Relaxed structures from a DFT study of the aqueous equilibrium [TeO(OH)5]⁻ + C6H6O2 ⇌ [TeO(C6H4O2)(OH)3]⁻ + 2 H2O; ligand, in any protonation state: catecholate

They can include metastable forms and fragments. Learned potentials proposed many of the starting structures.

A dissolved species (6 C, 7 H, 6 O and 1 Te atoms, charge -1, singlet), relaxed in B3LYP-D4 in a continuum of water:
20
pbc="F F F"
Te 0.729 -2.009 0.131
O -0.988 -0.932 -0.15
C -0.772 0.408 -0.17
C -1.805 1.331 -0.33
C -1.505 2.701 -0.339
C -0.185 3.138 -0.186
C 0.855 2.212 -0.024
C 0.562 0.849 -0.016
O 1.511 -0.107 0.136
H -2.829 0.972 -0.447
H -2.313 3.426 -0.465
H 0.043 4.206 -0.192
H 1.891 2.537 0.097
O -0.439 -3.603 0.003
O 0.766 -2.034 -1.864
O 2.38 -2.797 0.395
O 0.25 -1.82 2.07
H -0.737 -3.841 0.9
H 1.599 -2.457 -2.14
H 0.988 -2.181 2.593

A dissolved species (6 C, 9 H, 7 O and 1 Te atoms, charge -1, singlet), relaxed in B3LYP-D4 in a continuum of water:
23
pbc="F F F"
Te -1.028 0.886 -1.591
O 0.096 1.196 0.085
C 0.656 0.171 0.79
C 0.11 -0.199 2.027
C 0.733 -1.162 2.822
C 1.91 -1.772 2.372
C 2.448 -1.431 1.129
C 1.828 -0.471 0.317
O 2.379 -0.161 -0.883
H -0.804 0.302 2.356
H 0.304 -1.431 3.79
H 2.41 -2.525 2.988
H 3.358 -1.912 0.761
O -2.325 0.842 -3.105
O -1.517 -0.977 -1.046
O 0.448 0.269 -2.559
O -0.644 2.777 -2.075
O -2.517 1.558 -0.411
H 1.658 0.085 -1.555
H -2.647 -0.07 -3.215
H -2.247 -0.936 -0.403
H -1.288 3.361 -1.636
H -3.323 1.601 -0.957

A dissolved species (6 C, 7 H, 6 O and 1 Te atoms, charge -1, singlet), relaxed in B3LYP-D4 in a continuum of water:
20
pbc="F F F"
Te 0.602 -2.044 0.194
O -1.045 -1.004 -0.462
C -0.902 0.338 -0.329
C -1.892 1.245 -0.705
C -1.668 2.618 -0.534
C -0.463 3.076 0.009
C 0.536 2.168 0.388
C 0.315 0.802 0.219
O 1.236 -0.134 0.563
H -2.827 0.87 -1.127
H -2.443 3.329 -0.828
H -0.292 4.147 0.141
H 1.482 2.508 0.814
O -0.068 -1.935 2.071
O 1.502 -1.746 -1.572
O -0.148 -3.685 -0.213
O 2.333 -2.602 0.981
H 2.989 -2.678 0.264
H 1.33 -2.527 -2.129
H -0.575 -2.747 2.255

A dissolved species (6 C, 7 H, 6 O and 1 Te atoms, charge -1, singlet), relaxed in B3LYP-D4 in a continuum of water:
20
pbc="F F F"
Te -0.129 1.811 -1.411
O 1.046 0.227 -0.792
C 0.437 -0.521 0.166
C 1.051 -1.628 0.752
C 0.365 -2.355 1.735
C -0.922 -1.974 2.126
C -1.541 -0.861 1.541
C -0.864 -0.134 0.561
O -1.403 0.953 -0.045
H 2.058 -1.91 0.435
H 0.845 -3.222 2.194
H -1.454 -2.542 2.892
H -2.546 -0.55 1.836
O -0.876 0.587 -2.808
O 1.38 2.285 -2.604
O -1.263 3.178 -1.885
O 0.682 2.876 0.08
H -0.392 -0.258 -2.797
H 2.121 1.668 -2.469
H 1.404 2.37 0.493

A dissolved species (6 C, 9 H, 7 O and 1 Te atoms, charge -1, singlet), relaxed in B3LYP-D4 in a continuum of water:
23
pbc="F F F"
Te 0.705 0.775 -1.863
O -2.235 -0.49 0.203
C -1.233 -0.501 1.12
C -1.326 -1.363 2.219
C -0.312 -1.399 3.18
C 0.812 -0.574 3.052
C 0.911 0.293 1.961
C -0.109 0.351 1.002
O -0.054 1.254 -0.016
H -2.203 -2.01 2.303
H -0.401 -2.079 4.03
H 1.609 -0.604 3.799
H 1.773 0.952 1.838
O 1.013 0.256 -3.767
O -1.264 0.374 -2.185
O 0.82 -1.172 -1.43
O 0.277 2.658 -2.369
O 2.465 1.188 -1.444
H 1.711 -1.349 -1.079
H -1.932 -0.103 -0.658
H -1.353 -0.223 -2.949
H -0.66 2.71 -2.629
H 0.987 1.057 -4.319

A dissolved species with 12 outer waters (6 C, 31 H, 18 O and 1 Te atoms, charge -1, singlet), relaxed in B3LYP-D4 in a continuum of water:
56
pbc="F F F"
Te 0.071 -0.46 -0.582
O -1.199 1.135 -0.842
C -0.551 2.328 -0.794
C -1.197 3.546 -1.001
C -0.457 4.734 -0.929
C 0.915 4.701 -0.657
C 1.568 3.478 -0.453
C 0.833 2.296 -0.52
O 1.399 1.075 -0.33
H -2.268 3.555 -1.212
H -0.961 5.69 -1.088
H 1.487 5.63 -0.603
H 2.638 3.43 -0.242
O -0.272 -0.263 1.341
O 0.561 -0.29 -2.514
O -1.25 -1.747 -0.888
O 1.555 -1.686 -0.266
H 2.4 -1.397 -0.736
H -0.19 -0.606 -3.066
H -0.626 -1.098 1.767
O 2.795 -1.888 2.242
H 2.143 -1.809 2.976
H 2.255 -1.889 1.423
O -3.57 0.699 -2.285
H -3.207 0.004 -2.87
H -2.78 0.974 -1.775
O -3.798 -1.297 2.546
H -3.852 -1.184 1.562
H -3.768 -0.396 2.902
O 0.9 -1.465 4.273
H 0.899 -0.501 4.081
H 0.106 -1.805 3.806
O 0.949 1.221 3.3
H 1.86 1.231 2.934
H 0.439 0.822 2.56
O -3.795 -1.275 -0.164
H -2.841 -1.46 -0.369
H -4.001 -0.541 -0.776
O -1.258 -2.346 2.691
H -2.196 -2.033 2.708
H -1.219 -3.061 2.01
O -1.012 -4.021 0.538
H -1.793 -4.556 0.331
H -1.08 -3.22 -0.048
O -1.923 -1.325 -3.467
H -2.02 -2.107 -4.031
H -1.787 -1.666 -2.546
O 2.924 0.898 -3.18
H 2.014 0.539 -3.052
H 3.142 0.716 -4.107
O 3.313 0.831 1.77
H 2.734 0.938 0.989
H 3.248 -0.131 1.971
O 3.846 -0.96 -1.384
H 3.625 -0.29 -2.079
H 4.253 -1.698 -1.862
